Relaxed structures from a DFT study of these cases:
- (benzene)(1,3-cyclohexadiene)ruthenium adsorbed on bare Co(0001)
- the reaction Ru(C6H6)(chd) → Ru(chd)* + C6H6* (Ru(C6H6)(chd) = (benzene)(1,3-cyclohexadiene)ruthenium) on bare Co(0001)
- the reaction Ru(C6H6)(chd) → C12H13Ru* + H* (by C-H scission; Ru(C6H6)(chd) = (benzene)(1,3-cyclohexadiene)ruthenium) on bare Co(0001)

They can include metastable forms and reference structures, such as a clean host or a free molecule. Learned potentials proposed many of the starting structures, and made any amorphous part.

A slab (C12Co64H14Ru, net moment 114.6 μB), relaxed in r2SCAN+rVV10 with the first 32 atoms held:
91
Lattice="9.8533 0 0 -4.9267 8.5332 0 0 0 27.5" pbc="T T F"
Co 0 1.422 6
Co 2.463 1.422 6
Co 4.927 1.422 6
Co 7.39 1.422 6
Co -1.232 3.556 6
Co 1.232 3.556 6
Co 3.695 3.556 6
Co 6.158 3.556 6
Co -2.463 5.689 6
Co 0 5.689 6
Co 2.463 5.689 6
Co 4.927 5.689 6
Co -3.695 7.822 6
Co -1.232 7.822 6
Co 1.232 7.822 6
Co 3.695 7.822 6
Co 1.232 0.711 8.001
Co 3.695 0.711 8.001
Co 6.158 0.711 8.001
Co 8.622 0.711 8.001
Co 0 2.844 8.001
Co 2.463 2.844 8.001
Co 4.927 2.844 8.001
Co 7.39 2.844 8.001
Co -1.232 4.978 8.001
Co 1.232 4.978 8.001
Co 3.695 4.978 8.001
Co 6.158 4.978 8.001
Co -2.463 7.111 8.001
Co 0 7.111 8.001
Co 2.463 7.111 8.001
Co 4.927 7.111 8.001
Co 3.683 3.558 10.036
Co 6.146 3.553 10.015
Co -2.469 5.702 10.032
Co -0.005 5.701 10.044
Co -0.002 1.434 10.102
Co 2.449 1.421 10.085
Co 4.921 1.418 10.062
Co 7.392 1.415 10.072
Co -1.228 3.546 10.054
Co 1.21 3.564 10.075
Co 2.446 5.693 10.057
Co 4.916 5.719 10.062
Co -1.238 7.831 10.061
Co 1.237 7.836 10.07
Co 3.71 7.804 10.076
Co -3.721 7.853 10.108
Co 4.907 2.844 11.942
Co -1.217 4.962 11.942
Co 6.14 4.952 11.904
Co 3.699 0.705 12.002
Co 6.155 0.709 12.047
Co 8.628 0.663 12.005
Co 2.459 2.9 11.966
Co 7.36 2.887 11.965
Co 1.215 4.994 11.984
Co 3.689 4.992 11.963
Co -2.46 7.06 11.978
Co 0.009 7.108 11.969
Co 2.452 7.115 11.996
Co 1.274 0.798 12.142
Co -0.02 2.826 12.114
Co 4.935 7.11 12.152
C -3.48 7.575 13.882
C 2.048 0.359 13.958
H -2.798 6.717 14.007
H 3.133 0.432 14.116
Ru 7.908 1.78 14.087
H 6.342 4.256 14.196
C 4.989 7.382 14.226
C 1.204 1.471 14.259
H 1.698 2.418 14.462
H 4.682 6.382 14.514
H 5.092 2.075 14.567
C 6.75 3.474 14.83
C 4.293 8.471 14.89
C -0.031 1.213 15.008
C 6.035 2.272 15.069
H -1.152 4.326 15.131
C -1.818 3.523 15.442
H 3.584 8.151 15.642
H 6.266 0.314 15.898
C 6.705 1.309 15.869
H -0.084 1.735 15.954
C -1.739 3.111 16.9
C 7.459 1.736 17.107
H -0.702 3.107 17.246
H 8.216 0.983 17.35
H 7.609 3.875 17.502
H 6.777 1.752 17.966

A slab (C12Co64H14Ru, net moment 114.6 μB), relaxed in r2SCAN+rVV10 with the first 32 atoms held:
91
Lattice="9.8533 0 0 -4.9267 8.5332 0 0 0 27.5" pbc="T T F"
Co 0 1.422 6
Co 2.463 1.422 6
Co 4.927 1.422 6
Co 7.39 1.422 6
Co -1.232 3.556 6
Co 1.232 3.556 6
Co 3.695 3.556 6
Co 6.158 3.556 6
Co -2.463 5.689 6
Co 0 5.689 6
Co 2.463 5.689 6
Co 4.927 5.689 6
Co -3.695 7.822 6
Co -1.232 7.822 6
Co 1.232 7.822 6
Co 3.695 7.822 6
Co 1.232 0.711 8.001
Co 3.695 0.711 8.001
Co 6.158 0.711 8.001
Co 8.622 0.711 8.001
Co 0 2.844 8.001
Co 2.463 2.844 8.001
Co 4.927 2.844 8.001
Co 7.39 2.844 8.001
Co -1.232 4.978 8.001
Co 1.232 4.978 8.001
Co 3.695 4.978 8.001
Co 6.158 4.978 8.001
Co -2.463 7.111 8.001
Co 0 7.111 8.001
Co 2.463 7.111 8.001
Co 4.927 7.111 8.001
Co -0.011 1.425 10.036
Co 2.465 1.422 10.042
Co 3.698 3.559 10.048
Co -3.708 7.814 10.033
Co -1.232 7.824 10.048
Co 4.934 1.425 10.086
Co 7.372 1.444 10.112
Co 6.158 3.55 10.099
Co -1.247 3.56 10.118
Co 1.22 3.556 10.052
Co -2.468 5.681 10.055
Co -0.009 5.69 10.055
Co 2.459 5.695 10.054
Co 4.926 5.687 10.062
Co 1.235 7.843 10.066
Co 3.684 7.831 10.058
Co 1.241 0.679 11.925
Co 2.468 2.84 11.944
Co 3.702 0.694 11.971
Co 8.611 0.704 11.97
Co 0.021 2.777 11.997
Co 4.915 2.868 12.035
Co -1.241 5.033 12.037
Co 1.229 4.979 11.965
Co 3.688 4.982 11.972
Co 6.145 4.984 12.008
Co -2.474 7.122 11.951
Co 0.014 7.122 11.963
Co 2.447 7.124 11.988
Co 4.918 7.113 11.974
Co 6.151 0.746 12.099
Co 7.378 2.856 12.216
H -0.141 2.591 13.828
C -1.277 2.664 13.784
C -1.8 4.021 13.782
H -0.977 4.833 13.769
H 2.41 2.269 13.967
H 3.557 0.101 14.333
Ru 5.779 2.504 14.489
C 3.282 2.234 14.626
H 7.97 0.782 14.732
C 7.836 1.863 14.813
C 3.902 0.986 14.862
C 7.05 4.177 14.869
H 6.507 5.126 14.85
H 3.232 4.35 15.053
C 3.692 3.397 15.287
C 4.955 0.902 15.796
H 0.52 8.488 15.979
H -0.467 2.412 16.219
C 8.29 2.449 16.159
C -2.073 3.906 16.198
C 4.686 3.285 16.282
H -1.242 4.615 16.31
C 5.266 2.039 16.591
H 4.991 4.168 16.83
H 7.926 1.86 17.002
H 7.122 4.076 17.053
H 5.989 1.965 17.388

A slab (C12Co64H14Ru, net moment 114.5 μB), relaxed in r2SCAN+rVV10 with the first 32 atoms held:
91
Lattice="9.8533 0 0 -4.9267 8.5332 0 0 0 27.5" pbc="T T F"
Co 0 1.422 6
Co 2.463 1.422 6
Co 4.927 1.422 6
Co 7.39 1.422 6
Co -1.232 3.556 6
Co 1.232 3.556 6
Co 3.695 3.556 6
Co 6.158 3.556 6
Co -2.463 5.689 6
Co 0 5.689 6
Co 2.463 5.689 6
Co 4.927 5.689 6
Co -3.695 7.822 6
Co -1.232 7.822 6
Co 1.232 7.822 6
Co 3.695 7.822 6
Co 1.232 0.711 8.001
Co 3.695 0.711 8.001
Co 6.158 0.711 8.001
Co 8.622 0.711 8.001
Co 0 2.844 8.001
Co 2.463 2.844 8.001
Co 4.927 2.844 8.001
Co 7.39 2.844 8.001
Co -1.232 4.978 8.001
Co 1.232 4.978 8.001
Co 3.695 4.978 8.001
Co 6.158 4.978 8.001
Co -2.463 7.111 8.001
Co 0 7.111 8.001
Co 2.463 7.111 8.001
Co 4.927 7.111 8.001
Co 2.451 1.421 10.041
Co 7.391 1.421 10.045
Co 3.695 3.556 10.05
Co 6.152 3.557 10.049
Co 4.922 5.698 10.044
Co -0.006 1.427 10.057
Co 4.923 1.429 10.051
Co -1.235 3.574 10.072
Co 1.227 3.573 10.071
Co -2.454 5.685 10.07
Co 2.447 5.684 10.072
Co -3.698 7.823 10.056
Co -1.223 7.818 10.072
Co 1.214 7.819 10.073
Co 3.687 7.823 10.058
Co -0.001 5.694 10.154
Co 1.226 0.712 11.986
Co 3.684 0.74 11.958
Co 6.16 0.734 11.965
Co 8.616 0.712 11.988
Co -0.005 2.827 11.966
Co 2.478 2.827 11.958
Co 7.374 2.833 11.962
Co 4.928 2.851 11.982
Co 3.712 4.975 11.962
Co 6.137 4.976 11.96
Co -2.484 7.123 11.965
Co 2.465 7.117 11.97
Co 4.921 7.114 11.986
Co 1.268 4.949 12.085
Co -1.259 4.966 12.08
Co -0.01 7.164 12.089
C 0.123 4.338 14.391
C -1.133 5.036 14.394
C 1.368 5.045 14.447
C -1.109 6.474 14.383
C 0.126 7.198 14.442
H 0.128 3.254 14.476
H -2.067 4.498 14.497
H -2.045 7.019 14.467
H 2.287 4.493 14.602
C 1.354 6.472 14.604
H 0.108 8.269 14.6
H 2.29 7.012 14.708
Ru 0.052 5.723 16.156
H 0.771 3.4 17.585
H -1.63 7.489 17.574
C 0.237 4.327 17.782
C -1.081 6.571 17.776
H -1.669 3.383 17.984
H -2.834 5.367 17.981
C 1.044 5.486 18.021
C 0.323 6.713 18.017
H 2.126 5.466 18.075
H 0.832 7.669 18.068
C -1.095 4.166 18.487
C -1.872 5.49 18.484
H -0.928 3.812 19.512
H -2.101 5.811 19.508

A slab (C12Co64H14Ru, net moment 114.1 μB), relaxed in r2SCAN+rVV10 with the first 32 atoms held:
91
Lattice="9.8533 0 0 -4.9267 8.5332 0 0 0 27.5" pbc="T T F"
Co 0 1.422 6
Co 2.463 1.422 6
Co 4.927 1.422 6
Co 7.39 1.422 6
Co -1.232 3.556 6
Co 1.232 3.556 6
Co 3.695 3.556 6
Co 6.158 3.556 6
Co -2.463 5.689 6
Co 0 5.689 6
Co 2.463 5.689 6
Co 4.927 5.689 6
Co -3.695 7.822 6
Co -1.232 7.822 6
Co 1.232 7.822 6
Co 3.695 7.822 6
Co 1.232 0.711 8.001
Co 3.695 0.711 8.001
Co 6.158 0.711 8.001
Co 8.622 0.711 8.001
Co 0 2.844 8.001
Co 2.463 2.844 8.001
Co 4.927 2.844 8.001
Co 7.39 2.844 8.001
Co -1.232 4.978 8.001
Co 1.232 4.978 8.001
Co 3.695 4.978 8.001
Co 6.158 4.978 8.001
Co -2.463 7.111 8.001
Co 0 7.111 8.001
Co 2.463 7.111 8.001
Co 4.927 7.111 8.001
Co 4.916 1.415 10.048
Co 7.384 1.415 10.048
Co 3.687 3.534 10.023
Co -1.231 3.551 10.047
Co 6.153 3.559 10.045
Co 4.92 5.708 10.049
Co 1.219 7.83 10.037
Co -0.006 1.443 10.066
Co 2.439 1.423 10.072
Co 1.241 3.573 10.123
Co -2.463 5.69 10.055
Co 0.023 5.679 10.092
Co 2.437 5.688 10.065
Co -3.707 7.82 10.11
Co -1.253 7.808 10.059
Co 3.702 7.808 10.067
Co 3.712 4.937 11.905
Co 1.189 0.728 12.01
Co 3.683 0.696 11.961
Co 6.146 0.719 11.967
Co 8.609 0.709 11.958
Co 2.508 2.847 12.03
Co 4.938 2.832 11.955
Co 7.387 2.842 11.959
Co -0.013 2.883 12.023
Co -1.246 4.981 11.95
Co 6.144 4.967 11.966
Co -2.471 7.082 12.045
Co -0.002 7.133 11.973
Co 2.438 7.145 11.974
Co 1.21 5.02 12.226
Co 4.908 7.09 12.168
C -4.675 8.136 13.846
H 0.834 0.561 13.942
C 0.923 3.872 13.929
C -3.896 6.913 13.91
H -2.774 7.04 13.945
H 0.137 3.082 13.97
Ru 3.386 5.967 14.047
H 2.622 2.485 14.134
C 0.517 5.222 14.201
H -0.552 5.428 14.29
C 2.261 3.497 14.357
H 8.09 0.177 14.525
C 3.944 7.961 14.688
H 5.81 4.964 14.902
C 5.358 5.96 14.897
C 1.421 6.057 15.009
H 1.06 7.047 15.27
C 2.922 4.209 15.384
H 3.777 3.756 15.874
C 2.383 5.431 15.863
C 4.396 7.867 16.151
C 5.299 6.624 16.274
H 0.008 0.25 16.43
H -3.544 6.895 16.61
H 2.72 5.873 16.788
H 3.531 7.81 16.817
H 4.912 5.917 17.013

A slab (C12Co64H14Ru, net moment 114.5 μB), relaxed in r2SCAN+rVV10 with the first 32 atoms held:
91
Lattice="9.8533 0 0 -4.9267 8.5332 0 0 0 27.5" pbc="T T F"
Co 0 1.422 6
Co 2.463 1.422 6
Co 4.927 1.422 6
Co 7.39 1.422 6
Co -1.232 3.556 6
Co 1.232 3.556 6
Co 3.695 3.556 6
Co 6.158 3.556 6
Co -2.463 5.689 6
Co 0 5.689 6
Co 2.463 5.689 6
Co 4.927 5.689 6
Co -3.695 7.822 6
Co -1.232 7.822 6
Co 1.232 7.822 6
Co 3.695 7.822 6
Co 1.232 0.711 8.001
Co 3.695 0.711 8.001
Co 6.158 0.711 8.001
Co 8.622 0.711 8.001
Co 0 2.844 8.001
Co 2.463 2.844 8.001
Co 4.927 2.844 8.001
Co 7.39 2.844 8.001
Co -1.232 4.978 8.001
Co 1.232 4.978 8.001
Co 3.695 4.978 8.001
Co 6.158 4.978 8.001
Co -2.463 7.111 8.001
Co 0 7.111 8.001
Co 2.463 7.111 8.001
Co 4.927 7.111 8.001
Co -0.01 1.421 10.044
Co 4.928 1.421 10.045
Co 2.459 5.7 10.039
Co 2.459 1.426 10.051
Co 7.386 1.428 10.058
Co -1.235 3.572 10.071
Co 1.232 3.555 10.05
Co 3.687 3.555 10.051
Co 6.153 3.572 10.072
Co -0.017 5.684 10.071
Co 4.935 5.683 10.071
Co -3.686 7.816 10.071
Co -1.249 7.816 10.072
Co 1.225 7.824 10.057
Co 3.693 7.824 10.056
Co -2.468 5.685 10.154
Co 1.223 0.729 11.961
Co 3.698 0.73 11.962
Co 6.156 0.715 11.987
Co 8.617 0.714 11.986
Co 0.012 2.831 11.961
Co 2.46 2.841 11.985
Co 4.909 2.832 11.963
Co 7.387 2.842 11.966
Co 1.257 4.973 11.956
Co 3.664 4.973 11.957
Co 0.014 7.124 11.966
Co 2.46 7.116 11.985
Co 4.907 7.123 11.965
Co -1.184 4.96 12.087
Co 6.105 4.96 12.091
Co -2.466 7.138 12.078
C -1.211 4.786 14.416
C 6.156 4.768 14.424
C -1.232 6.22 14.352
C 6.154 6.201 14.361
H -0.295 6.764 14.44
C -2.471 6.951 14.372
H 5.211 6.731 14.453
H -2.478 8.027 14.485
C 7.405 4.079 14.597
H 5.222 4.243 14.583
H -0.269 4.277 14.575
H 7.413 2.999 14.708
Ru -2.452 5.584 16.135
H -0.073 6.149 17.538
H 5.039 6.133 17.576
C -1.141 6.137 17.746
C 6.11 6.127 17.766
H -1.3 8.257 17.945
H -1.153 3.931 18.038
C 6.706 4.846 18.001
C -1.724 4.852 17.99
H -3.601 8.249 17.978
H 6.143 3.921 18.058
C -3.209 7.357 18.472
C -1.673 7.365 18.456
H -3.589 7.385 19.502
H -1.269 7.406 19.476

A slab (C12Co64H14Ru, net moment 114.6 μB), relaxed in r2SCAN+rVV10 with the first 32 atoms held:
91
Lattice="9.8533 0 0 -4.9267 8.5332 0 0 0 27.5" pbc="T T F"
Co 0 1.422 6
Co 2.463 1.422 6
Co 4.927 1.422 6
Co 7.39 1.422 6
Co -1.232 3.556 6
Co 1.232 3.556 6
Co 3.695 3.556 6
Co 6.158 3.556 6
Co -2.463 5.689 6
Co 0 5.689 6
Co 2.463 5.689 6
Co 4.927 5.689 6
Co -3.695 7.822 6
Co -1.232 7.822 6
Co 1.232 7.822 6
Co 3.695 7.822 6
Co 1.232 0.711 8.001
Co 3.695 0.711 8.001
Co 6.158 0.711 8.001
Co 8.622 0.711 8.001
Co 0 2.844 8.001
Co 2.463 2.844 8.001
Co 4.927 2.844 8.001
Co 7.39 2.844 8.001
Co -1.232 4.978 8.001
Co 1.232 4.978 8.001
Co 3.695 4.978 8.001
Co 6.158 4.978 8.001
Co -2.463 7.111 8.001
Co 0 7.111 8.001
Co 2.463 7.111 8.001
Co 4.927 7.111 8.001
Co 0.004 1.421 10.08
Co 2.451 1.42 10.072
Co 4.923 1.425 10.057
Co 7.385 1.426 10.057
Co -1.235 3.556 10.062
Co 1.224 3.56 10.062
Co 3.693 3.559 10.053
Co 6.154 3.56 10.063
Co -2.469 5.69 10.056
Co -0.004 5.692 10.062
Co 2.458 5.691 10.06
Co 4.923 5.694 10.063
Co -3.702 7.832 10.079
Co -1.233 7.823 10.056
Co 1.227 7.825 10.063
Co 3.689 7.822 10.063
Co 1.236 0.712 12.046
Co 3.707 0.714 11.974
Co 6.153 0.712 11.988
Co 8.602 0.712 11.974
Co 4.926 2.848 11.983
Co 7.378 2.849 11.986
Co -0.011 2.853 11.991
Co 2.474 2.863 11.969
Co -1.236 4.983 11.984
Co 1.229 4.985 11.986
Co 3.691 4.979 11.983
Co 6.155 4.978 11.989
Co -2.455 7.101 11.972
Co -0.003 7.112 11.988
Co 2.452 7.11 11.988
Co 4.915 7.103 11.995
H 1.794 0.78 13.894
H 0.222 2.829 14.212
H 4.677 7.594 14.395
C 1.026 0.782 14.701
H 3.621 3.851 14.836
C 0.255 1.979 14.9
H 4.426 1.516 14.988
H -3.61 7.239 15.11
C -4.428 7.964 15.124
C 3.491 3.3 15.763
C 3.953 1.971 15.854
C -0.331 2.066 16.195
Ru 1.792 1.93 16.347
H -0.859 2.956 16.517
H 3.739 7.771 16.49
C 4.796 8.071 16.521
C 2.764 3.864 16.84
H 2.355 4.863 16.753
C -0.017 0.957 17.044
C 3.772 1.211 17.044
H 4.127 0.191 17.102
H 5.292 7.388 17.215
C 2.599 3.127 18.043
H -0.27 1.077 18.096
C 3.101 1.806 18.137
H 2.041 3.552 18.867
H 2.916 1.227 19.033

A slab (C12Co64H14Ru, net moment 114.9 μB), relaxed in r2SCAN+rVV10 with the first 32 atoms held:
91
Lattice="9.8533 0 0 -4.9267 8.5332 0 0 0 27.5" pbc="T T F"
Co 0 1.422 6
Co 2.463 1.422 6
Co 4.927 1.422 6
Co 7.39 1.422 6
Co -1.232 3.556 6
Co 1.232 3.556 6
Co 3.695 3.556 6
Co 6.158 3.556 6
Co -2.463 5.689 6
Co 0 5.689 6
Co 2.463 5.689 6
Co 4.927 5.689 6
Co -3.695 7.822 6
Co -1.232 7.822 6
Co 1.232 7.822 6
Co 3.695 7.822 6
Co 1.232 0.711 8.001
Co 3.695 0.711 8.001
Co 6.158 0.711 8.001
Co 8.622 0.711 8.001
Co 0 2.844 8.001
Co 2.463 2.844 8.001
Co 4.927 2.844 8.001
Co 7.39 2.844 8.001
Co -1.232 4.978 8.001
Co 1.232 4.978 8.001
Co 3.695 4.978 8.001
Co 6.158 4.978 8.001
Co -2.463 7.111 8.001
Co 0 7.111 8.001
Co 2.463 7.111 8.001
Co 4.927 7.111 8.001
Co -1.238 3.558 10.038
Co 1.225 3.558 10.045
Co 3.68 3.558 10.011
Co -0.007 5.689 10.041
Co 2.456 5.695 10.044
Co 1.237 7.825 10.035
Co 0.008 1.416 10.068
Co 2.462 1.412 10.083
Co 4.931 1.412 10.069
Co 7.39 1.425 10.08
Co 6.164 3.555 10.069
Co -2.476 5.705 10.081
Co 4.928 5.69 10.079
Co -3.696 7.823 10.136
Co -1.242 7.822 10.076
Co 3.714 7.821 10.074
Co -0.006 2.883 11.948
Co 3.655 4.957 11.949
Co 0.046 7.097 11.945
Co 3.708 0.699 12.033
Co 6.169 0.669 12.031
Co 8.621 0.727 12
Co 2.444 2.856 11.966
Co 4.841 2.883 11.954
Co 7.412 2.873 12.037
Co -1.217 4.974 11.961
Co 1.225 4.981 11.974
Co 6.147 4.971 12.029
Co 2.463 7.095 11.959
Co 1.212 0.765 12.084
Co -2.397 7.099 12.09
Co 4.892 7.063 12.092
Ru 5.901 2.254 13.918
C 0.194 0.231 14.053
C 1.545 0.677 14.111
C 5.863 6.411 14.069
C -2.616 6.84 14.119
C 4.805 7.361 14.122
C -2.323 8.232 14.059
H 3.607 0.029 14.318
H 9.259 0.938 14.303
H 5.644 5.377 14.325
H 1.769 1.678 14.462
H -1.855 6.147 14.459
H 3.825 7.052 14.466
H 7.31 4.235 15.443
H 0.473 8.35 15.388
C 5.816 0.805 15.56
C 6.88 3.249 15.588
H 7.835 0.133 15.663
H -1.089 2.261 15.745
H 3.834 1.744 15.822
C 4.91 1.875 15.805
C 5.474 3.177 15.822
H 4.83 4.048 15.861
C 7.184 0.82 16.205
C 7.791 2.237 16.243
H 7.101 0.413 17.221
H 7.978 2.541 17.281

A slab (C12Co64H14Ru, net moment 114.9 μB), relaxed in r2SCAN+rVV10 with the first 32 atoms held:
91
Lattice="9.8533 0 0 -4.9267 8.5332 0 0 0 27.5" pbc="T T F"
Co 0 1.422 6
Co 2.463 1.422 6
Co 4.927 1.422 6
Co 7.39 1.422 6
Co -1.232 3.556 6
Co 1.232 3.556 6
Co 3.695 3.556 6
Co 6.158 3.556 6
Co -2.463 5.689 6
Co 0 5.689 6
Co 2.463 5.689 6
Co 4.927 5.689 6
Co -3.695 7.822 6
Co -1.232 7.822 6
Co 1.232 7.822 6
Co 3.695 7.822 6
Co 1.232 0.711 8.001
Co 3.695 0.711 8.001
Co 6.158 0.711 8.001
Co 8.622 0.711 8.001
Co 0 2.844 8.001
Co 2.463 2.844 8.001
Co 4.927 2.844 8.001
Co 7.39 2.844 8.001
Co -1.232 4.978 8.001
Co 1.232 4.978 8.001
Co 3.695 4.978 8.001
Co 6.158 4.978 8.001
Co -2.463 7.111 8.001
Co 0 7.111 8.001
Co 2.463 7.111 8.001
Co 4.927 7.111 8.001
Co 3.693 3.539 10.032
Co 1.228 3.558 10.038
Co 2.451 5.689 10.037
Co -1.238 7.821 10.049
Co 3.702 7.81 10.045
Co 0.012 1.425 10.09
Co 2.444 1.393 10.092
Co 4.929 1.414 10.061
Co 7.386 1.426 10.076
Co -1.241 3.542 10.059
Co 6.161 3.56 10.067
Co -2.468 5.696 10.052
Co -0.01 5.697 10.053
Co 4.924 5.7 10.067
Co -3.709 7.831 10.133
Co 1.231 7.832 10.068
Co 3.653 4.938 11.933
Co 3.719 0.732 11.992
Co 8.605 0.679 11.967
Co 2.451 2.835 11.96
Co 7.381 2.829 12.05
Co 0.031 2.873 12.019
Co 4.922 2.855 11.968
Co -1.231 4.959 11.96
Co 1.224 4.985 11.953
Co 6.136 4.989 11.975
Co -2.397 7.104 12.026
Co 0.012 7.103 12.006
Co 2.458 7.091 11.976
Co 6.175 0.713 12.071
Co 4.857 7.079 12.095
Co 1.212 0.725 12.195
H 0.022 8.532 13.014
C -3.298 7.557 13.653
C 5.519 6.562 13.9
H 5.794 5.506 14.042
Ru -1.052 1.921 14.103
H -1.316 4.895 14.136
C 1.507 0.275 14.324
C 4.234 7.019 14.289
H 2.386 0.903 14.449
H 6.423 3.482 14.524
H 3.439 6.296 14.458
C -1.308 3.996 14.758
C 7.36 3.26 15.026
C 4.135 8.275 15.002
H 0.813 3.891 15.063
C 0.365 0.538 15.172
C -0.14 3.483 15.392
H 3.34 8.312 15.734
H 6.682 1.456 15.942
C 7.522 2.145 15.887
H 0.533 1.062 16.1
C -0.254 3.15 16.868
C 8.381 2.25 17.125
H 0.665 2.684 17.23
H 8.698 1.249 17.434
H -0.343 4.091 17.424
H 7.777 2.635 17.955
